Relaxed structures: R-3m Bi(01-12) on Cmcm CrB(010)

2 cells of Bi(01-12) on 5 of CrB(010), with [2-201] along [10-2]; the film is strained by +1.3% and −4.2% in the plane and +1.2% along its normal. The learned potential PET-MAD placed the film on the substrate, for up to three pairs of terminations. DFT then relaxed up to 6 Å on each side of the interface, with the rest of the substrate held and the rest of the film rigid, and the same atoms of each slab alone.

The slab of Cmcm CrB(010) alone (30 B and 30 Cr atoms), relaxed in r2SCAN+rVV10:
60
Lattice="-5.7972 2.9047 0 -2.8986 -5.8094 0 0 0 24" pbc="T T F"
B -6.52 -2.905 6.885
B -3.621 -2.905 6.885
B -6.52 0 6.885
B -3.621 0 6.885
B -0.722 0 6.885
Cr -5.07 -4.357 7.237
Cr -7.969 -1.453 7.237
Cr -5.07 -1.452 7.237
Cr -2.172 -1.452 7.237
Cr -5.07 1.452 7.237
Cr -6.522 -2.906 8.962
Cr -3.623 -2.906 8.962
Cr -6.522 -0.002 8.962
Cr -3.623 -0.002 8.962
Cr -0.725 -0.002 8.962
B -5.073 -4.358 9.513
B -2.174 -4.358 9.513
B -5.073 -1.454 9.513
B -2.174 -1.454 9.513
B -5.073 1.451 9.513
B -3.624 -4.357 10.571
B -6.522 -1.453 10.571
B -3.624 -1.453 10.571
B -0.725 -1.453 10.571
B -3.624 1.452 10.571
Cr -7.971 -2.905 11.189
Cr -5.073 -2.905 11.189
Cr -2.174 -2.905 11.189
Cr -5.073 0 11.189
Cr -2.174 0 11.189
Cr -3.623 -4.357 12.812
Cr -6.522 -1.453 12.812
Cr -3.623 -1.453 12.812
Cr -0.725 -1.453 12.812
Cr -3.623 1.452 12.812
B -7.971 -2.905 13.438
B -5.073 -2.905 13.438
B -2.174 -2.905 13.438
B -5.073 0 13.438
B -2.174 0 13.438
B -6.522 -2.905 14.464
B -3.623 -2.905 14.464
B -6.522 0 14.464
B -3.623 0 14.464
B -0.725 0 14.464
Cr -5.073 -4.357 15.063
Cr -2.174 -4.357 15.063
Cr -5.073 -1.453 15.063
Cr -2.174 -1.453 15.063
Cr -5.073 1.452 15.063
Cr -6.522 -2.905 16.744
Cr -3.623 -2.905 16.744
Cr -6.522 0 16.744
Cr -3.623 0 16.744
Cr -0.725 0 16.744
B -5.073 -4.357 17.171
B -2.174 -4.357 17.171
B -5.073 -1.453 17.171
B -2.174 -1.453 17.171
B -5.073 1.452 17.171
